Relaxed crystal structures

Co3CuGe4 (R3), relaxed in r2SCAN:
{"group": "R3", "cell": {"a": 6.562, "c": 8.048}, "sites": [["Cu", "3a", 0, 0, 0.137], ["Co", "9b", 0.3513, 0.4163, 0.282], ["Ge", "3a", 0, 0, 0.8286], ["Ge", "9b", 0.9614, 0.2316, 0.3858]]}

Rh7CuGe8 (Pm), relaxed in r2SCAN:
{"group": "Pm", "cell": {"a": 5.595, "b": 6.827, "c": 6.335, "beta": 90.08}, "sites": [["Cu", "1a", 0.005, 0, 0.202], ["Rh", "1b", 0.0041, 0.5, 0.2146], ["Rh", "1a", 0.5042, 0, 0.3126], ["Rh", "1b", 0.5025, 0.5, 0.3096], ["Rh", "2c", 0.4976, 0.2585, 0.7124], ["Rh", "2c", 0.9972, 0.2443, 0.8113], ["Ge", "1a", 0.2035, 0, 0.5926], ["Ge", "1b", 0.1879, 0.5, 0.5832], ["Ge", "1a", 0.6815, 0, 0.9351], ["Ge", "1b", 0.695, 0.5, 0.9448], ["Ge", "2c", 0.3149, 0.2529, 0.0813], ["Ge", "2c", 0.8081, 0.2528, 0.442]]}

Ir7CuGe8 (Pm), relaxed in r2SCAN:
{"group": "Pm", "cell": {"a": 5.55, "b": 7.17, "c": 6.24, "beta": 90.26}, "sites": [["Cu", "1a", 0.005, 0, 0.2], ["Ir", "1b", -0.0012, 0.5, 0.2201], ["Ir", "1a", 0.5033, 0, 0.3093], ["Ir", "1b", 0.4956, 0.5, 0.3112], ["Ir", "2c", 0.498, 0.2573, 0.7164], ["Ir", "2c", 0.9973, 0.2382, 0.8077], ["Ge", "1a", 0.2074, 0, 0.5976], ["Ge", "1b", 0.1818, 0.5, 0.5985], ["Ge", "1a", 0.6768, 0, 0.9304], ["Ge", "1b", 0.6944, 0.5, 0.9373], ["Ge", "2c", 0.3144, 0.2536, 0.0899], ["Ge", "2c", 0.8041, 0.2517, 0.4328]]}

RuCuGe2 (Pmn21), relaxed in r2SCAN:
{"group": "Pmn2_1", "cell": {"a": 3.169, "b": 5.874, "c": 6.315}, "sites": [["Ru", "2a", 0, 0.7416, 0.2], ["Cu", "2a", 0, 0.2581, 0.3264], ["Ge", "2a", 0, 0.9481, 0.5832], ["Ge", "2a", 0, 0.4291, 0.9533]]}

IrCuGe2 (Pnnm), relaxed in r2SCAN:
{"group": "Pnnm", "cell": {"a": 5.079, "b": 6.582, "c": 3.766}, "sites": [["Ir", "2a", 0, 0, 0], ["Cu", "2d", 0, 0.5, 0.5], ["Ge", "4g", 0.2457, 0.3361, 0]]}

IrCuGe2 (Pmc21), relaxed in r2SCAN:
{"group": "Pmc2_1", "cell": {"a": 3.611, "b": 6.101, "c": 5.523}, "sites": [["Ir", "2a", 0, 0.9376, 0.005], ["Cu", "2b", 0.5, 0.5551, 0.9995], ["Ge", "2a", 0, 0.3312, 0.1792], ["Ge", "2b", 0.5, 0.1644, 0.8165]]}

Co3CuGe4 (Pm), relaxed in r2SCAN:
{"group": "Pm", "cell": {"a": 5.233, "b": 3.426, "c": 5.949, "beta": 90.5}, "sites": [["Cu", "1a", 0.005, 0, 0.192], ["Co", "1a", 0.4991, 0, 0.3064], ["Co", "1b", 0.4903, 0.5, 0.7014], ["Co", "1b", 0.9919, 0.5, 0.7953], ["Ge", "1a", 0.199, 0, 0.5935], ["Ge", "1a", 0.6833, 0, 0.9117], ["Ge", "1b", 0.3215, 0.5, 0.0751], ["Ge", "1b", 0.7889, 0.5, 0.4286]]}

Co3CuGe4 (Pm), relaxed in PBEsol:
{"group": "Pm", "cell": {"a": 5.21, "b": 3.424, "c": 5.884, "beta": 90.46}, "sites": [["Cu", "1a", 0.005, 0, 0.192], ["Co", "1a", 0.4987, 0, 0.31], ["Co", "1b", 0.4871, 0.5, 0.7013], ["Co", "1b", 0.9881, 0.5, 0.8008], ["Ge", "1a", 0.196, 0, 0.5986], ["Ge", "1a", 0.6819, 0, 0.9112], ["Ge", "1b", 0.3201, 0.5, 0.0793], ["Ge", "1b", 0.7898, 0.5, 0.4278]]}

Ni3CuGe4 (Pm), relaxed in r2SCAN:
{"group": "Pm", "cell": {"a": 5.151, "b": 3.576, "c": 6.003, "beta": 90.21}, "sites": [["Cu", "1a", 0.005, 0, 0.188], ["Ni", "1a", 0.5014, 0, 0.2754], ["Ni", "1b", 0.4907, 0.5, 0.6885], ["Ni", "1b", 0.9941, 0.5, 0.7758], ["Ge", "1a", 0.203, 0, 0.5761], ["Ge", "1a", 0.6967, 0, 0.8883], ["Ge", "1b", 0.311, 0.5, 0.0636], ["Ge", "1b", 0.7915, 0.5, 0.4029]]}

Rh7CuGe8 (Cm), relaxed in r2SCAN:
{"group": "Cm", "cell": {"a": 11.134, "b": 6.847, "c": 6.348, "beta": 90.11}, "sites": [["Cu", "2a", 0.002, 0, 0.193], ["Rh", "2a", 0.5005, 0, 0.1987], ["Rh", "2a", 0.2416, 0, 0.2944], ["Rh", "2a", 0.7588, 0, 0.2979], ["Rh", "4b", 0.2478, 0.2508, 0.6987], ["Rh", "4b", 0.4975, 0.2467, 0.7958], ["Ge", "2a", 0.0955, 0, 0.581], ["Ge", "2a", 0.5969, 0, 0.5649], ["Ge", "2a", 0.3421, 0, 0.9279], ["Ge", "2a", 0.8447, 0, 0.9236], ["Ge", "4b", 0.1564, 0.2553, 0.067], ["Ge", "4b", 0.4027, 0.244, 0.4279]]}

Rh7CuGe8 (Pm), relaxed in r2SCAN:
{"group": "Pm", "cell": {"a": 11.115, "b": 3.437, "c": 6.351, "beta": 90.09}, "sites": [["Cu", "1a", 0.002, 0, 0.193], ["Rh", "1a", 0.5012, 0, 0.2033], ["Rh", "1a", 0.2428, 0, 0.2965], ["Rh", "1a", 0.7578, 0, 0.3004], ["Rh", "1b", 0.2485, 0.5, 0.7003], ["Rh", "1b", 0.7478, 0.5, 0.7043], ["Rh", "1b", 0.4983, 0.5, 0.7988], ["Rh", "1b", 0.9971, 0.5, 0.7974], ["Ge", "1a", 0.0999, 0, 0.5826], ["Ge", "1a", 0.5934, 0, 0.571], ["Ge", "1a", 0.3455, 0, 0.9293], ["Ge", "1a", 0.8416, 0, 0.9279], ["Ge", "1b", 0.1582, 0.5, 0.0664], ["Ge", "1b", 0.6543, 0.5, 0.074], ["Ge", "1b", 0.4048, 0.5, 0.4274], ["Ge", "1b", 0.9005, 0.5, 0.4341]]}
